Relaxed structures: amorphous SiO2/HfO2 with an oxide layer of 75% Sr and 25% Yb

Each slab has the added oxide between SiO2 below and HfO2 above. Learned potentials melted, quenched and relaxed it. DFT then relaxed only its middle, for up to 12 steps.

A slab (Hf24O105Si24Sr6Yb2), relaxed in r2SCAN:
161
Lattice="10.5 0 0 0 10.5 0 0 0 29" pbc="T T F"
O 5.556 5.339 5.199
O 2.915 6.08 5.226
O 3.831 10.454 5.238
O 4.749 7.971 5.319
O 6.627 9.704 5.342
O 1.243 9.675 5.473
Si 4.431 6.442 5.704
O 9.223 9.119 5.741
O 7.293 3.114 5.751
Si 5.069 9.499 5.778
O 1.045 4.351 5.859
O 0.517 7.113 5.858
Si 2.395 0.167 6.036
O 1.891 1.73 6.091
Si 1.555 5.878 6.115
O 9.864 2.401 6.162
Si 6.113 4.17 6.197
Si 0.204 8.68 6.249
Si 7.862 9.688 6.419
Si 0.844 2.901 6.596
Si 8.362 2.306 6.728
O 4.822 3.277 6.67
O 8.015 0.734 6.907
O 4.457 6.346 7.318
O 5.171 9.845 7.377
O 6.718 4.893 7.536
O 2.683 10.059 7.523
O 7.599 8.615 7.634
O 1.917 5.953 7.696
O 0.293 8.938 7.856
Si 4.509 2.993 8.249
O 8.348 3.036 8.199
O 0.941 3.118 8.209
O 3.85 1.557 8.448
Si 3.371 5.82 8.381
Si 4.021 10.445 8.359
Si 7.117 3.914 8.78
O 3.652 4.265 8.799
O 5.838 3.002 9.194
Si 0.153 8.316 9.332
Si 7.628 9.15 9.276
O 0.213 6.716 9.49
O 3.398 6.917 9.547
O 7.565 0.189 9.607
Si 0.954 3.123 9.84
O 3.826 9.689 9.785
O 9.2 8.778 9.886
O 7.713 4.683 10.076
O 6.503 8.297 10.159
O 1.445 8.906 10.182
O 1.682 1.84 10.382
O 9.866 3.155 10.409
O 1.515 4.574 10.373
Si 2.931 8.184 10.468
Si 0.762 5.948 10.816
Sr 9.637 0.667 10.982
Si 8.908 4.28 11.118
Sr 3.84 1.332 11.353
O 9.881 5.491 11.597
O 1.843 6.865 11.594
Si 5.72 8.489 11.595
O 4.078 8.107 11.655
O 5.697 10.117 11.952
O 8.158 3.64 12.399
O 6.101 2.004 12.756
O 6.331 7.638 12.784
O 8.182 0.254 12.947
O 0.395 1.71 12.873
Sr 3.615 5.608 12.857
Si 6.601 0.421 13.041
O 2.714 3.268 13.159
Si 6.883 3.34 13.358
O 2.832 0.61 13.494
Si 1.809 2 13.559
O 5.841 4.567 13.587
O 6.13 10.491 14.554
Sr 9.503 1.31 14.754
O 7.437 2.949 14.83
Sr 7.272 8.104 14.823
O 0.779 9.361 15.103
O 1.483 1.808 15.195
Hf 2.463 10.346 15.329
O 4.03 5.992 15.373
Hf 5.651 4.849 15.657
O 9.686 7.173 15.856
Yb 6.267 1.481 16.03
O 4.947 3.069 16.045
Si 10.225 8.646 16.083
O 8.927 9.655 16.09
O 7.179 5.956 16.247
O 3.312 8.753 16.284
Sr 2.716 3.203 16.779
O 8.193 1.445 16.946
O 2.894 0.685 17.074
Hf 3.577 6.76 17.249
Yb 8.685 6.396 17.647
O 4.85 5.206 17.691
O 0.143 8.786 17.692
O 5.419 0.614 17.79
O 2.036 5.493 17.876
O 5.151 8.069 17.877
O 10.422 1.282 17.997
O 9.776 4.495 17.954
Hf 8.972 10.22 18.112
Hf 3.809 9.744 18.151
Hf 8.853 2.708 18.372
O 7.929 8.538 18.506
O 6.981 3.271 18.677
O 2.713 7.942 18.698
O 2.004 3.047 19.15
Hf 0.824 4.725 19.284
O 7.25 6.134 19.251
O 7.966 0.952 19.387
Hf 5.76 4.773 19.424
Hf 6.046 1.364 19.51
Hf 6.267 7.947 19.495
Hf 1.016 8.427 19.519
O 2.297 10.22 19.523
Hf 1.136 1.334 19.559
O 0.028 6.594 19.795
O 5.132 9.925 19.949
O 10.195 9.999 19.949
O 4.875 2.969 20.018
O 10.083 2.958 20.016
O 4.853 6.505 20.059
O 0.874 1.248 21.614
O 6.125 1.248 21.612
O 0.876 4.748 21.616
O 6.126 4.749 21.613
O 0.879 8.242 21.618
O 6.126 8.245 21.614
O 8.847 1.246 21.806
O 3.598 1.256 21.808
O 3.596 4.758 21.809
O 8.848 4.751 21.81
O 8.85 8.247 21.809
O 3.598 8.253 21.809
Hf 4.713 3.006 22.096
Hf 9.963 2.999 22.096
Hf 4.715 6.505 22.098
Hf 9.967 6.499 22.101
Hf 4.713 10.004 22.095
Hf 9.964 9.998 22.096
Hf 7.375 1.247 23.196
Hf 2.127 1.254 23.198
Hf 7.378 4.748 23.199
Hf 2.127 4.754 23.201
Hf 7.379 8.247 23.199
Hf 2.13 8.252 23.203
O 0.831 3.004 23.572
O 3.274 3.005 23.622
O 6.081 3.002 23.57
O 8.523 2.996 23.619
O 0.836 6.498 23.577
O 3.279 6.506 23.628
O 6.086 6.499 23.572
O 8.528 6.499 23.627
O 0.832 10.004 23.571
O 3.274 10.005 23.62
O 6.08 10.002 23.57
O 8.523 9.998 23.62

A slab (Hf24O105Si24Sr6Yb2), relaxed in r2SCAN:
161
Lattice="10.5 0 0 0 10.5 0 0 0 29" pbc="T T F"
O 7.792 6.409 5.306
O 9.318 0.576 5.42
O 5.131 6.697 5.415
O 0.735 9.336 5.444
O 4.4 3.028 5.497
O 6.5 4.325 5.459
O 9.634 3.344 5.59
O 7.236 1.981 5.745
O 1.735 3.892 5.682
O 2.828 7.731 5.704
O 10.344 5.91 5.798
Si 6.416 5.857 5.881
Si 8.843 1.992 6.08
Si 5.953 2.95 6.061
O 9.013 8.357 6.06
Si 0.259 4.372 6.201
Si 9.833 9.723 6.156
Si 9.035 6.769 6.262
Si 2.049 9.017 6.301
Si 3.193 3.701 6.41
O 2.794 10.474 6.409
Si 3.943 6.858 6.517
O 3.531 5.275 6.891
O 3.059 2.506 7.532
O 6.294 5.914 7.51
O 9.304 1.963 7.649
O 5.747 2.725 7.65
Si 2.815 0.906 7.761
O 0.318 4.396 7.828
O 8.743 6.346 7.835
O 4.352 7.884 7.753
O 1.593 8.544 7.784
O 9.842 10.011 7.756
Si 10.226 0.905 8.483
O 1.346 0.961 8.452
O 3.918 0.04 8.647
Si 7.461 5.685 8.612
O 7.516 4.09 8.929
Si 4.272 8.996 9.028
Si 6.164 3.112 9.155
Si 0.927 4.787 9.289
O 1.137 6.406 9.335
Si 1.552 7.962 9.301
O 2.375 4.187 9.568
O 6.409 1.665 9.866
O 7.208 6.584 9.898
O 3.042 8.354 9.92
O 9.977 0.95 10.03
O 5.02 3.917 9.966
O 5.529 9.453 10.04
O 0.459 8.678 10.261
O 10.402 4.262 10.489
Si 3.492 3.591 10.624
Si 6.274 0.283 10.703
O 3.325 2.02 10.752
O 7.805 10.367 10.997
Si 9.15 0.683 11.351
Si 7.681 6.462 11.439
O 8.073 4.846 11.615
O 8.986 7.437 11.646
Si 9.378 3.854 11.693
Si 10.27 8.425 11.711
O 8.961 2.242 11.841
O 3.375 4.397 12.021
O 5.724 0.601 12.229
O 9.908 9.997 12.233
Sr 3.078 0.544 12.409
O 6.481 6.848 12.387
O 0.799 7.888 12.829
O 9.939 4.162 13.194
Sr 5.374 4.885 13.348
Sr 1.747 5.227 13.598
Si 6.085 1.228 13.769
O 6.816 2.673 13.805
O 1.251 0.705 13.971
O 4.547 1.272 14.338
Sr 6.865 8.033 14.386
Yb 0.576 9.281 14.471
Hf 8.489 3.81 14.627
O 3.714 6.383 14.618
O 6.805 0.123 14.739
O 7.37 5.395 14.712
O 9.129 8.809 15.065
O 1.923 3.499 15.31
O 4.708 8.775 15.379
O 9.349 2.002 15.473
Hf 1.014 1.826 15.599
Si 3.633 7.555 15.711
O 2.18 8.395 15.719
Hf 4.619 0.22 16.121
O 9.473 4.658 16.093
Yb 8.546 0.044 16.238
O 2.731 0.781 16.381
O 0.308 10.368 16.537
Sr 9.158 7.032 16.763
O 5.837 1.478 17.086
O 3.808 6.934 17.224
O 7.542 8.793 17.399
Hf 1.863 9.553 17.531
O 0.654 2.526 17.631
Sr 2.796 4.189 17.615
O 4.028 9.662 17.844
Hf 9.748 3.987 17.922
O 0.725 5.305 17.87
O 7.682 3.754 18.052
O 0.677 8.04 18.058
O 8.368 0.59 18.452
Hf 6.874 1.925 18.686
O 5.792 5.899 19.111
O 2.095 0.297 19.167
O 9.16 5.662 19.166
Hf 4.142 7.011 19.228
Hf 7.557 9.344 19.252
Hf 0.663 6.603 19.369
Hf 0.834 1.811 19.499
O 2.546 5.903 19.511
O 5.95 0.406 19.622
Hf 7.307 4.934 19.686
O 9.589 2.944 19.834
Hf 4.079 10.213 19.755
O 2.259 2.978 19.892
O 9.168 8.393 19.915
O 2.802 8.49 19.881
O 5.628 8.483 19.888
O 6.081 3.268 19.96
O 0.626 1.617 21.528
O 4.123 1.618 21.528
O 7.624 1.619 21.53
O 0.626 6.869 21.52
O 4.127 6.87 21.52
O 7.628 6.87 21.522
O 0.626 4.144 21.718
O 4.123 4.144 21.715
O 7.625 4.146 21.718
O 0.626 9.396 21.718
O 4.131 9.397 21.717
O 7.629 9.398 21.714
Hf 2.374 3.027 22.01
Hf 5.874 3.03 22.007
Hf 9.374 3.029 22.009
Hf 2.378 8.281 22
Hf 5.879 8.281 22.001
Hf 9.376 8.28 22.003
Hf 0.627 0.364 23.112
Hf 4.129 0.364 23.111
Hf 7.628 0.365 23.111
Hf 0.627 5.616 23.105
Hf 4.125 5.617 23.103
Hf 7.626 5.617 23.105
O 2.374 1.657 23.486
O 5.871 1.661 23.484
O 9.378 1.659 23.484
O 2.377 4.467 23.535
O 5.874 4.471 23.529
O 9.375 4.469 23.532
O 2.375 6.91 23.473
O 5.876 6.912 23.475
O 9.379 6.91 23.477
O 2.379 9.715 23.531
O 5.881 9.718 23.533
O 9.374 9.716 23.536

A slab (Hf24O105Si24Sr6Yb2), relaxed in r2SCAN:
161
Lattice="10.5 0 0 0 10.5 0 0 0 29" pbc="T T F"
O 3.676 7.601 5.151
O 3.082 10.198 5.284
O 2.122 2.226 5.447
O 2.661 4.949 5.441
O 5.307 5.463 5.366
O 0.123 4.007 5.642
Si 3.829 6.07 5.748
O 5.762 9.239 5.657
Si 4.127 9.036 5.83
O 0.396 0.261 5.875
O 7.866 4.524 5.899
O 7.292 7.121 5.891
Si 1.979 0.696 6.023
O 8.884 2.026 6
Si 1.704 3.715 6.004
O 8.358 9.813 5.954
Si 6.698 5.622 6.247
Si 9.169 3.607 6.324
Si 7.172 8.71 6.323
Si 9.377 0.523 6.453
O 3.804 6.419 7.33
O 4.008 9.13 7.446
O 2.336 0.606 7.618
O 1.901 3.538 7.606
O 6.119 5.39 7.798
O 9.402 3.874 7.91
O 7.287 8.563 7.957
O 9.405 0.626 8.08
O 8.967 6.445 8.193
Si 3.455 10.267 8.442
Si 4.685 5.792 8.522
Si 9.754 5.168 8.815
O 0.86 5.498 8.867
Si 8.414 7.812 8.868
O 4.608 0.813 8.964
Si 2.031 4.354 8.984
O 9.636 8.862 9.028
O 3.611 4.752 9.174
Si 9.611 10.424 9.494
O 2.805 9.405 9.654
O 5.136 6.737 9.751
O 1.667 3.477 10.283
O 9.319 4.777 10.321
O 0.43 0.132 10.428
O 8.482 0.595 10.438
O 7.928 7.569 10.377
Si 4.681 1.104 10.57
O 6.188 1.378 10.976
O 3.919 2.467 11.01
Si 3.071 9.225 11.235
Si 5.078 6.887 11.364
O 4.124 10.418 11.541
Si 2.505 3.089 11.624
O 3.707 7.784 11.628
Si 7.519 0.743 11.74
O 9.624 8.772 11.796
Si 9.287 4.442 11.896
Si 7.96 8.269 11.891
Si 0.255 9.883 11.884
O 6.315 7.594 12.1
O 1.734 9.214 12.152
O 7.306 9.73 12.221
O 9.985 3.012 12.277
O 4.947 5.576 12.274
O 1.826 1.806 12.357
O 7.798 4.533 12.488
Sr 5.668 3.248 12.6
O 2.694 4.197 12.721
O 10.199 5.548 12.733
O 7.662 1.725 12.969
O 10.388 0.433 13.095
Si 0.42 1.99 13.145
O 8.348 7.384 13.281
Sr 2.426 6.476 13.473
Yb 6.599 6.046 13.735
Si 9.557 6.465 13.946
O 0.288 7.217 14.601
O 0.491 2.546 14.667
Sr 8.375 3.103 14.809
O 6.072 4.159 14.811
O 8.629 5.634 14.995
O 5.705 6.997 15.315
O 3.028 8.149 15.513
O 3.351 5.041 15.744
O 6.289 1.787 15.993
Yb 1.967 3.509 15.989
O 3.552 2.265 16.09
Sr 0.584 8.79 16.314
Hf 5.132 3.472 16.381
Hf 4.098 6.851 16.471
Sr 4.119 10.317 16.627
Sr 7.538 6.695 16.975
O 8.622 2.888 17.418
O 8.829 10.487 17.448
Hf 7.378 1.304 17.549
O 5.44 5.229 17.509
O 5.242 8.156 17.642
O 2.081 9.735 17.908
O 2.463 6.903 18.049
O 2.042 3.733 18.162
O 5.747 2.859 18.437
O 9.342 8.138 18.435
O 5.837 0.131 18.48
O 9.275 5.212 18.635
O 0.064 1.555 19.316
Hf 9.144 3.253 19.285
Hf 2.134 8.537 19.374
Hf 9.207 10.189 19.404
Hf 5.689 4.973 19.487
Hf 2.358 5.457 19.482
O 6.995 6.631 19.474
Hf 5.675 8.229 19.511
O 3.564 1.388 19.618
O 7.885 1.452 19.572
Hf 1.855 2.349 19.657
O 4.299 6.506 19.741
Hf 9.337 6.731 19.789
Hf 5.473 1.445 19.853
O 0.855 6.776 19.959
O 3.839 4.044 20.148
O 3.935 9.126 20.137
O 7.483 9.216 20.142
O 0.605 3.962 20.181
O 7.417 4.003 20.175
O 0.431 9.383 20.155
O 2.196 0.173 21.733
O 5.696 0.176 21.727
O 9.187 0.175 21.73
O 2.198 5.425 21.738
O 5.7 5.427 21.739
O 9.19 5.426 21.741
O 2.201 2.896 21.926
O 5.697 2.899 21.931
O 9.196 2.899 21.929
O 2.199 8.146 21.929
O 5.702 8.145 21.932
O 9.198 8.145 21.929
Hf 0.449 4.012 22.218
Hf 3.949 4.012 22.22
Hf 7.447 4.016 22.223
Hf 0.448 9.261 22.214
Hf 3.951 9.26 22.213
Hf 7.449 9.261 22.213
Hf 2.198 1.423 23.316
Hf 5.697 1.421 23.316
Hf 9.195 1.425 23.315
Hf 2.2 6.675 23.321
Hf 5.701 6.674 23.326
Hf 9.198 6.676 23.325
O 0.441 0.128 23.686
O 3.951 0.126 23.686
O 7.444 0.129 23.687
O 0.449 2.569 23.738
O 3.946 2.568 23.745
O 7.447 2.571 23.745
O 0.45 5.378 23.693
O 3.949 5.378 23.695
O 7.446 5.379 23.703
O 0.449 7.821 23.744
O 3.95 7.82 23.743
O 7.452 7.823 23.748

A slab (Hf24O105Si24Sr6Yb2), relaxed in r2SCAN:
161
Lattice="10.5 0 0 0 10.5 0 0 0 29" pbc="T T F"
O 2.317 4.683 5.099
O 4.77 3.497 5.292
O 10.159 4.002 5.261
O 4.715 6.122 5.37
O 7.372 3.883 5.651
Si 3.841 4.795 5.691
O 1.594 2.268 5.873
Si 1.159 3.825 5.887
O 6.919 7.622 5.903
O 6.469 1.469 6.124
O 2.811 0.039 6.245
Si 6.066 3.047 6.175
Si 8.874 3.632 6.213
O 8.157 9.908 6.246
Si 5.41 7.195 6.379
O 4.389 8.449 6.447
O 8.982 2.022 6.506
O 9.612 7.793 6.66
Si 7.846 0.887 6.802
Si 8.081 8.376 6.787
Si 2.26 1.358 7.021
Si 3.17 9.232 7.138
O 3.602 4.779 7.29
O 1.856 8.238 7.305
O 1.033 4.197 7.474
O 8.996 4.578 7.535
O 5.712 3.369 7.747
O 3.384 2.216 7.834
Si 0.318 7.854 7.78
O 5.585 6.609 7.894
O 1.217 0.791 8.124
Si 4.162 3.597 8.233
O 7.567 8.204 8.346
O 7.768 0.681 8.387
Si 10.361 4.846 8.388
O 3.718 9.927 8.515
O 0.245 6.421 8.554
O 10.392 9.069 8.757
Si 6.702 6.952 9.043
Si 0.531 10.453 9.29
O 7.622 5.666 9.496
Si 8.252 1.299 9.786
O 4.046 3.8 9.806
O 9.877 0.927 9.946
O 7.927 2.887 9.906
O 9.975 4.395 9.883
Si 3.434 10.263 10.111
Si 8.368 4.431 10.321
O 5.943 7.426 10.362
O 1.753 10.183 10.371
O 3.811 1.274 10.538
O 7.46 0.607 10.99
Si 3.532 2.833 11.052
O 4.221 9.246 11.07
O 2.008 3.101 11.455
Si 5.332 8.178 11.693
O 8.186 4.642 11.884
O 9.266 9.372 12.055
Sr 0.572 1.271 12.229
O 6.682 8.928 12.279
Si 7.85 10.085 12.263
O 4.375 3.224 12.366
Sr 8.832 7.018 12.564
Sr 6.699 2.685 12.829
O 4.772 7.254 12.833
O 7.749 0.552 13.527
Yb 2.724 4.346 13.53
O 1.195 3.01 14.063
O 2.011 6.296 14.273
O 0.534 0.497 14.495
O 9.817 6.691 14.644
O 6.705 3.462 14.996
O 4.178 4.484 15.025
Si 0.496 2.043 15.144
Sr 4.399 7.114 15.215
Si 0.807 6.679 15.328
O 3.944 9.945 15.389
O 9.481 2.385 15.472
Sr 8.427 0.194 15.784
Si 5.522 4.12 15.84
Yb 1.925 10.139 15.883
Sr 8.796 4.609 15.972
O 1.134 8.172 16.089
O 6.061 1.125 16.238
O 6.226 5.55 16.312
O 6.202 8.927 16.305
Si 5.23 10.242 16.309
O 1.429 1.729 16.448
O 0.762 5.429 16.401
O 5.152 3.522 17.382
O 4.847 10.284 17.941
O 10.221 10.426 17.988
O 7.499 3.528 18.141
O 10.196 3.472 18.115
O 4.961 7.033 18.147
O 2.23 10.272 18.057
O 7.45 0.018 18.202
Hf 6.26 1.825 18.238
O 7.488 6.993 18.213
O 10.181 6.974 18.2
O 2.19 3.512 18.275
O 2.215 6.961 18.27
Hf 0.898 1.804 18.427
Hf 0.919 5.232 18.42
Hf 6.213 5.345 18.364
Hf 0.861 8.608 18.482
Hf 6.219 8.645 18.474
O 4.676 1.798 19.494
Hf 3.533 10.418 19.615
Hf 3.498 3.476 19.708
Hf 8.828 3.474 19.687
O 4.695 5.085 19.686
Hf 3.582 6.962 19.678
Hf 8.843 6.959 19.715
Hf 8.846 10.483 19.663
O 9.944 1.704 19.879
O 9.955 5.201 19.916
O 4.718 8.769 19.917
O 9.958 8.752 19.943
O 2.186 1.636 20.077
O 7.4 1.766 20.074
O 7.421 5.236 20.11
O 2.177 8.745 20.116
O 7.447 8.733 20.125
O 2.211 5.238 20.163
O 3.324 3.475 21.777
O 8.575 3.472 21.78
O 3.32 6.983 21.774
O 8.572 6.972 21.779
O 3.326 10.474 21.772
O 8.578 10.467 21.78
O 0.799 3.476 21.968
O 6.052 3.474 21.974
O 0.796 6.976 21.968
O 6.047 6.974 21.971
O 0.801 10.475 21.967
O 6.052 10.473 21.973
Hf 1.917 1.725 22.258
Hf 7.167 1.723 22.266
Hf 1.913 5.227 22.259
Hf 7.164 5.226 22.265
Hf 1.916 8.725 22.256
Hf 7.165 8.723 22.264
Hf 4.58 3.473 23.361
Hf 9.832 3.472 23.361
Hf 4.577 6.975 23.359
Hf 9.83 6.974 23.36
Hf 4.58 10.472 23.358
Hf 9.835 10.471 23.36
O 3.288 1.726 23.729
O 8.541 1.725 23.735
O 3.284 5.229 23.73
O 8.538 5.226 23.734
O 3.287 8.73 23.73
O 8.538 8.723 23.737
O 0.481 1.722 23.781
O 5.728 1.723 23.787
O 0.478 5.224 23.784
O 5.725 5.224 23.787
O 0.48 8.724 23.783
O 5.728 8.722 23.786

A slab (Hf24O105Si24Sr6Yb2), relaxed in r2SCAN:
161
Lattice="10.5 0 0 0 10.5 0 0 0 29" pbc="T T F"
O 1.498 8.148 5.089
O 4.139 8.991 5.218
O 9.318 9.075 5.19
O 3.448 6.298 5.508
O 6.758 9.815 5.458
Si 2.994 7.885 5.692
Si 0.307 8.926 5.88
O 0.81 10.486 5.983
Si 5.265 9.789 6.144
Si 8.231 9.89 6.117
O 5.073 0.924 6.319
O 8.931 0.849 6.508
O 4.364 3.748 6.549
O 0.397 2.699 6.761
Si 3.603 5.219 6.769
Si 0.012 1.104 6.871
Si 4.455 2.186 7.156
O 2.082 4.79 7.2
O 2.825 8.132 7.299
O 10.45 8.149 7.298
O 2.952 1.601 7.354
O 5.263 8.869 7.522
O 8.076 9.159 7.55
Si 1.056 3.74 7.869
O 4.382 6.175 7.877
O 8.307 6.559 7.969
Si 9.045 8.014 8.128
Si 4.171 7.804 8.158
O 0.596 0.721 8.369
O 5.297 2.321 8.555
Si 2.056 1.378 8.687
O 6.665 4.502 8.67
O 10.365 4.466 8.676
Si 8.515 5.075 8.82
O 1.798 2.936 9.079
Si 6.123 3.254 9.505
O 4.275 8.141 9.732
O 9.27 8.345 9.709
O 2.743 0.513 9.841
O 7.38 2.488 10.216
O 8.598 4.778 10.442
O 6.804 8.684 10.434
O 5.138 3.715 10.719
Si 5.254 8.646 10.922
Si 8.337 8.858 10.94
Si 2.17 0.149 11.345
Si 8.23 3.402 11.271
O 0.653 0.723 11.388
O 5.086 10.156 11.519
O 8.688 10.353 11.505
O 2.362 9.168 11.814
O 9.323 2.46 11.972
O 5.16 7.458 12.076
Si 9.785 0.862 12.204
O 8.465 7.868 12.219
Si 5.544 3.608 12.266
O 3.039 1.119 12.385
O 7.173 3.828 12.472
O 0.094 6.246 12.527
Si 4.548 0.632 12.728
O 2.743 6.398 12.737
O 5.351 2.108 12.897
Si 4.342 6.409 13.028
O 4.842 4.833 13.052
O 1.669 4.051 13.215
Si 1.383 5.593 13.297
Si 9.553 7.257 13.287
O 9.959 0.751 13.809
O 10.36 8.479 13.982
Sr 2.409 8.549 14.062
O 4.69 10.328 14.098
O 8.624 6.487 14.367
O 4.538 6.951 14.527
Sr 6.62 8.28 14.521
Sr 0.339 2.863 14.68
O 1.176 6.005 14.902
Sr 7.125 2.634 15.046
O 7.822 0.047 15.506
Sr 3.44 4.795 15.546
Yb 10.029 9.799 15.621
Sr 3.679 0.901 16.084
O 5.183 3.33 16.124
O 9.006 3.834 16.072
Yb 9.771 6.046 16.139
O 2.082 2.867 16.229
O 1.69 9.534 16.171
O 9.214 8.106 16.54
O 5.699 9.313 16.611
Si 6.859 10.44 16.795
O 6.346 1.391 17.305
O 0.429 4.69 17.929
O 0.061 2.167 17.974
O 3.624 4.591 17.998
Hf 5.279 3.23 18.141
Hf 9.053 3.622 18.094
O 8.872 5.844 18.078
Hf 1.823 8.925 18.122
O 3.638 9.959 18.145
O 7.647 9.979 18.132
O 10.444 9.967 18.052
O 3.59 2.059 18.168
Hf 1.843 3.197 18.178
O 7.067 4.151 18.251
O 7.003 7.53 18.265
O 3.324 7.421 18.384
Hf 5.158 8.436 18.53
O 0.494 7.487 18.638
Hf 8.935 8.355 18.555
O 8.64 1.91 19.441
Hf 7.204 5.885 19.537
Hf 10.463 0.803 19.564
Hf 3.711 5.755 19.632
Hf 10.456 5.839 19.641
Hf 7.118 0.708 19.71
Hf 3.577 0.764 19.685
O 1.772 1.839 19.8
O 5.452 1.801 19.769
O 5.342 6.946 19.878
O 5.267 4.48 20.025
O 5.417 9.742 20.037
O 1.84 9.8 20
O 8.973 4.457 20.107
O 1.859 4.814 20.053
O 8.818 7.093 20.158
O 8.91 9.861 20.16
O 0.118 0.46 21.736
O 3.603 0.452 21.73
O 7.123 0.454 21.735
O 0.12 5.709 21.73
O 3.619 5.705 21.733
O 7.101 5.708 21.735
O 0.113 3.186 21.933
O 3.612 3.176 21.917
O 7.108 3.182 21.923
O 0.118 8.432 21.922
O 3.616 8.428 21.925
O 7.12 8.432 21.933
Hf 1.866 4.299 22.214
Hf 5.358 4.301 22.218
Hf 8.861 4.297 22.216
Hf 1.867 9.55 22.216
Hf 5.366 9.543 22.214
Hf 8.87 9.551 22.222
Hf 0.114 1.713 23.319
Hf 3.61 1.712 23.311
Hf 7.111 1.715 23.313
Hf 0.118 6.965 23.313
Hf 3.615 6.961 23.317
Hf 7.114 6.961 23.319
O 1.862 0.421 23.691
O 5.361 0.421 23.678
O 8.868 0.423 23.693
O 1.868 2.863 23.742
O 5.358 2.862 23.742
O 8.856 2.862 23.741
O 1.868 5.672 23.685
O 5.361 5.669 23.696
O 8.863 5.672 23.682
O 1.865 8.114 23.743
O 5.365 8.111 23.744
O 8.87 8.111 23.745

A slab (Hf24O105Si24Sr6Yb2), relaxed in r2SCAN:
161
Lattice="10.5 0 0 0 10.5 0 0 0 29" pbc="T T F"
O 9.98 6.447 5.108
O 8.835 9.25 5.128
O 8.344 1.584 5.535
O 1.002 4.284 5.454
Si 9.176 7.733 5.746
O 8.813 4.104 5.849
O 4.013 0.08 5.909
O 3.7 4.014 5.871
Si 10.143 5.045 5.948
O 7.734 7.048 5.938
O 5.351 8.254 5.902
O 2.123 1.965 5.974
Si 8.335 0.041 6.057
O 6.27 3.27 6.12
Si 2.203 3.553 6.279
O 1.362 9.98 6.333
Si 7.845 2.907 6.37
O 6.756 10.362 6.397
O 5.545 5.747 6.489
Si 5.262 9.753 6.526
Si 2.582 0.539 6.562
Si 6.294 7.138 6.619
Si 5.084 4.227 6.688
O 10.095 8.07 7.043
O 9.394 0.018 7.312
Si 0.196 9.522 7.398
O 10.331 5.324 7.55
O 1.98 3.914 7.868
O 7.871 2.614 7.985
O 4.989 9.603 8.113
O 2.798 0.661 8.161
O 6.611 7.559 8.167
O 4.756 4.007 8.257
Si 0.583 4.335 8.597
O 10.26 2.956 8.77
O 0.914 9.46 8.847
Si 5.698 8.588 9.144
Si 8.891 2.282 9.237
Si 1.971 0.036 9.44
O 9.052 0.688 9.623
O 5.373 1.734 9.702
Si 5.064 3.344 9.721
O 1.035 4.995 9.947
O 4.644 7.621 9.916
O 3.001 9.629 10.258
O 6.201 9.67 10.323
O 1.098 1.03 10.396
O 6.346 4.05 10.481
O 3.783 3.578 10.707
O 2.161 7.228 10.756
Si 3.431 8.192 10.842
Si 5.682 0.68 10.924
Si 10.026 1.068 10.923
O 9.225 2.63 10.894
Si 1.295 5.952 11.196
O 10.28 6.293 11.602
O 7.637 5.922 11.828
O 4.312 0.564 11.863
O 6.768 1.181 11.975
Si 6.463 4.779 11.953
Si 3.665 4.288 12.167
O 2.238 5.121 12.247
O 4.939 5.402 12.208
O 9.776 0.454 12.339
O 3.982 8.493 12.355
Si 9.039 6.211 12.616
Sr 7.73 9.647 12.871
Si 3.769 10.014 13.008
O 6.87 3.925 13.253
Sr 8.96 2.555 13.448
O 8.868 7.588 13.435
O 2.164 10.095 13.368
O 3.767 3.471 13.518
O 1.305 7.465 13.632
O 9.462 5.255 13.895
Sr 5.627 1.986 14.079
O 4.676 10.297 14.298
Si 1.633 8.895 14.379
Sr 3.136 6.009 14.64
O 8.063 0.817 14.867
Hf 10.288 6.968 14.968
O 6.775 8.657 15.021
Sr 6.987 6.258 15.208
O 0.176 9.073 15.155
O 2.863 8.556 15.361
O 1.204 6.092 16.004
Yb 4.889 8.91 16.04
Yb 8.347 9.616 16.038
O 4.864 6.698 16.129
O 8.901 7.243 16.419
Sr 1.574 1.016 17.6
O 3.917 10.238 17.649
O 6.894 0.072 17.676
O 9.746 10.247 17.706
O 3.327 5.1 17.755
O 6.212 8.131 17.815
O 3.594 2.416 17.862
O 10.079 2.423 17.91
O 10.24 5.101 17.882
O 6.927 5.523 17.915
O 6.801 2.61 17.997
Hf 1.593 6.175 17.966
Hf 4.968 6.456 18.18
Hf 5.174 1.301 18.347
Hf 8.794 6.398 18.342
Hf 8.467 1.333 18.372
O 3.089 7.59 18.351
O 0.177 7.526 18.682
Hf 10.36 3.749 19.43
Hf 3.296 3.77 19.376
Hf 3.495 9.214 19.413
Hf 6.827 4.029 19.482
Hf 6.745 9.155 19.451
Hf 10.144 9.27 19.451
O 1.577 9.845 19.48
O 1.579 5.01 19.627
O 5.037 4.994 19.624
O 8.607 5.012 19.804
O 8.411 7.835 19.79
O 5.165 10.399 19.825
O 8.42 10.402 19.835
O 1.567 2.501 19.867
O 5.067 2.52 19.961
O 8.522 2.544 19.969
O 5.068 7.778 19.965
O 3.281 3.65 21.565
O 6.785 3.654 21.568
O 10.282 3.651 21.562
O 3.296 8.903 21.573
O 6.792 8.905 21.578
O 10.287 8.9 21.575
O 3.287 1.127 21.763
O 6.788 1.131 21.769
O 10.287 1.126 21.756
O 3.287 6.38 21.76
O 6.787 6.381 21.767
O 10.287 6.379 21.761
Hf 1.536 2.245 22.047
Hf 5.036 2.245 22.054
Hf 8.539 2.246 22.05
Hf 1.538 7.496 22.055
Hf 5.039 7.497 22.059
Hf 8.539 7.499 22.06
Hf 3.284 4.91 23.147
Hf 10.285 4.909 23.145
Hf 6.786 4.91 23.151
Hf 3.288 10.162 23.154
Hf 6.789 10.163 23.159
Hf 10.289 10.164 23.152
O 1.534 3.62 23.515
O 5.034 3.62 23.521
O 8.536 3.621 23.519
O 1.541 8.871 23.524
O 5.039 8.873 23.529
O 8.539 8.872 23.532
O 1.535 0.813 23.578
O 5.035 0.813 23.583
O 8.542 0.814 23.58
O 1.536 6.059 23.576
O 5.033 6.059 23.582
O 8.538 6.06 23.58
